Relaxed structures from a DFT study of SnCl4 adsorbed on bare Si(100), with buckled dimers (p(2×2))

They can include metastable forms and reference structures, such as a clean host or a free molecule. Learned potentials proposed many of the starting structures, and made any amorphous part.

A slab (Cl4H16Si56Sn), relaxed in r2SCAN+rVV10 with the first 32 atoms held:
77
Lattice="10.8715 0 0 0 10.8715 0 0 0 30" pbc="T T F"
H 0.814 0.797 5.007
H 6.227 0.815 5
H 1.92 1.904 5.007
H 7.338 1.927 5
H 3.515 3.532 5.007
H 8.969 3.509 5
H 4.622 4.638 5.007
H 10.08 4.62 5
H 6.25 6.233 5.007
H 0.791 6.251 5
H 7.356 7.339 5.007
H 1.903 7.362 5
H 3.533 8.945 5
H 8.951 8.968 5.007
H 4.644 10.056 5
H 10.057 10.074 5.007
Si 0 0 5.929
Si 5.436 0 5.929
Si 2.718 2.718 5.929
Si 8.154 2.718 5.929
Si 0 5.436 5.929
Si 5.436 5.436 5.929
Si 2.718 8.154 5.929
Si 8.154 8.154 5.929
Si 4.077 1.359 7.287
Si 9.513 1.359 7.287
Si 1.359 4.077 7.287
Si 6.795 4.077 7.287
Si 4.077 6.795 7.287
Si 9.513 6.795 7.287
Si 1.359 9.513 7.287
Si 6.795 9.513 7.287
Si 8.125 0.021 8.648
Si 5.46 2.685 8.647
Si 10.854 2.738 8.64
Si 2.703 5.449 8.64
Si 8.169 5.423 8.64
Si 0.017 8.134 8.64
Si 5.412 8.187 8.647
Si 2.747 10.851 8.648
Si 1.367 1.364 9.925
Si 4.076 4.066 9.925
Si 6.796 6.806 9.925
Si 9.505 9.509 9.925
Si 6.787 1.349 10.096
Si 9.495 4.063 10.058
Si 1.377 6.809 10.057
Si 4.084 9.524 10.097
Si 0 0.001 11.221
Si 5.436 5.436 11.221
Si 2.746 2.691 11.27
Si 8.127 8.181 11.27
Si 0 5.436 11.404
Si 5.436 0 11.525
Si 8.15 2.715 11.479
Si 2.721 8.157 11.479
Si 9.544 1.239 12.706
Si 1.417 4.02 12.718
Si 6.674 4.108 12.706
Si 4.197 6.763 12.705
Si 9.455 6.853 12.719
Si 1.327 9.633 12.705
Si 4.014 1.424 12.812
Si 6.86 9.45 12.812
Si 0.554 2.098 13.828
Si 3.339 4.881 13.829
Si 7.533 5.989 13.828
Si 10.316 8.776 13.829
Si 2.265 0.446 14.048
Si 5.882 7.7 14.048
Si 4.991 3.171 14.053
Si 8.606 10.428 14.052
Sn 0 5.437 14.908
Cl 10.825 2.717 15.827
Cl 8.152 5.388 15.828
Cl 2.718 5.485 15.828
Cl 0.049 8.157 15.827

A slab (Cl4H16Si56Sn), relaxed in r2SCAN+rVV10 with the first 32 atoms held:
77
Lattice="10.8715 0 0 0 10.8715 0 0 0 30" pbc="T T F"
H 0.814 0.797 5.007
H 6.227 0.815 5
H 1.92 1.904 5.007
H 7.338 1.927 5
H 3.515 3.532 5.007
H 8.969 3.509 5
H 4.622 4.638 5.007
H 10.08 4.62 5
H 6.25 6.233 5.007
H 0.791 6.251 5
H 7.356 7.339 5.007
H 1.903 7.362 5
H 3.533 8.945 5
H 8.951 8.968 5.007
H 4.644 10.056 5
H 10.057 10.074 5.007
Si 0 0 5.929
Si 5.436 0 5.929
Si 2.718 2.718 5.929
Si 8.154 2.718 5.929
Si 0 5.436 5.929
Si 5.436 5.436 5.929
Si 2.718 8.154 5.929
Si 8.154 8.154 5.929
Si 4.077 1.359 7.287
Si 9.513 1.359 7.287
Si 1.359 4.077 7.287
Si 6.795 4.077 7.287
Si 4.077 6.795 7.287
Si 9.513 6.795 7.287
Si 1.359 9.513 7.287
Si 6.795 9.513 7.287
Si 8.12 0.025 8.642
Si 5.465 2.685 8.649
Si 10.853 2.752 8.641
Si 2.697 5.45 8.649
Si 8.166 5.421 8.644
Si 0.029 8.124 8.643
Si 5.414 8.173 8.643
Si 2.745 10.857 8.64
Si 1.373 1.373 9.918
Si 4.085 4.065 9.925
Si 6.797 6.802 9.94
Si 9.501 9.509 9.893
Si 6.787 1.352 10.106
Si 9.501 4.082 10.065
Si 1.361 6.787 10.09
Si 4.085 9.521 10.066
Si 10.828 0.038 11.181
Si 2.709 2.755 11.291
Si 5.384 5.464 11.262
Si 8.142 8.189 11.251
Si 8.172 2.708 11.478
Si 10.853 5.421 11.472
Si 2.75 8.158 11.454
Si 5.45 10.831 11.512
Si 1.276 9.607 12.592
Si 9.674 1.371 12.739
Si 6.79 4.188 12.731
Si 9.397 6.836 12.697
Si 3.961 1.316 12.803
Si 1.32 3.949 12.762
Si 4.221 6.841 12.774
Si 6.795 9.345 12.804
Si 4.772 3.365 13.492
Si 1.929 0.619 13.845
Si 3.095 5.062 13.84
Si 10.41 8.636 13.812
Si 8.73 10.33 13.75
Si 7.528 6.098 13.959
Si 0.341 2.368 14.262
Si 5.81 7.771 14.302
Cl 8.278 5.472 15.822
Cl 2.726 5.435 15.86
Cl 2.143 10.541 15.871
Cl 8.702 10.63 15.973
Sn 10.839 8.969 16.412

A slab (Cl4H16Si56Sn, net moment 2 μB), relaxed in r2SCAN+rVV10 with the first 32 atoms held:
77
Lattice="10.8715 0 0 0 10.8715 0 0 0 30" pbc="T T F"
H 0.814 0.797 5.007
H 6.227 0.815 5
H 1.92 1.904 5.007
H 7.338 1.927 5
H 3.515 3.532 5.007
H 8.969 3.509 5
H 4.622 4.638 5.007
H 10.08 4.62 5
H 6.25 6.233 5.007
H 0.791 6.251 5
H 7.356 7.339 5.007
H 1.903 7.362 5
H 3.533 8.945 5
H 8.951 8.968 5.007
H 4.644 10.056 5
H 10.057 10.074 5.007
Si 0 0 5.929
Si 5.436 0 5.929
Si 2.718 2.718 5.929
Si 8.154 2.718 5.929
Si 0 5.436 5.929
Si 5.436 5.436 5.929
Si 2.718 8.154 5.929
Si 8.154 8.154 5.929
Si 4.077 1.359 7.287
Si 9.513 1.359 7.287
Si 1.359 4.077 7.287
Si 6.795 4.077 7.287
Si 4.077 6.795 7.287
Si 9.513 6.795 7.287
Si 1.359 9.513 7.287
Si 6.795 9.513 7.287
Si 8.128 0.024 8.646
Si 5.46 2.684 8.649
Si 10.845 2.742 8.64
Si 2.704 5.446 8.639
Si 8.168 5.426 8.639
Si 0.027 8.13 8.64
Si 5.412 8.188 8.649
Si 2.744 10.848 8.646
Si 1.362 1.368 9.916
Si 4.083 4.075 9.926
Si 6.788 6.797 9.926
Si 9.51 9.504 9.916
Si 6.791 1.347 10.099
Si 9.486 4.066 10.064
Si 1.386 6.806 10.063
Si 4.081 9.525 10.099
Si 0 0.001 11.217
Si 5.436 5.436 11.24
Si 2.753 2.679 11.253
Si 8.12 8.193 11.253
Si 0 5.436 11.408
Si 5.436 0 11.525
Si 8.111 2.753 11.491
Si 2.76 8.12 11.491
Si 9.543 1.284 12.684
Si 1.45 4.033 12.71
Si 9.422 6.84 12.711
Si 1.328 9.588 12.683
Si 4.097 1.52 12.802
Si 6.623 4.113 12.759
Si 4.248 6.758 12.759
Si 6.776 9.354 12.802
Si 0.537 2.139 13.822
Si 10.333 8.734 13.822
Si 2.266 0.504 13.87
Si 3.391 4.846 13.856
Si 7.481 6.025 13.855
Si 8.604 10.37 13.875
Si 5.047 3.139 14.267
Si 5.826 7.733 14.262
Sn 0 5.437 14.904
Cl 10.857 2.692 15.839
Cl 8.198 5.361 15.828
Cl 2.672 5.512 15.828
Cl 0.017 8.183 15.839
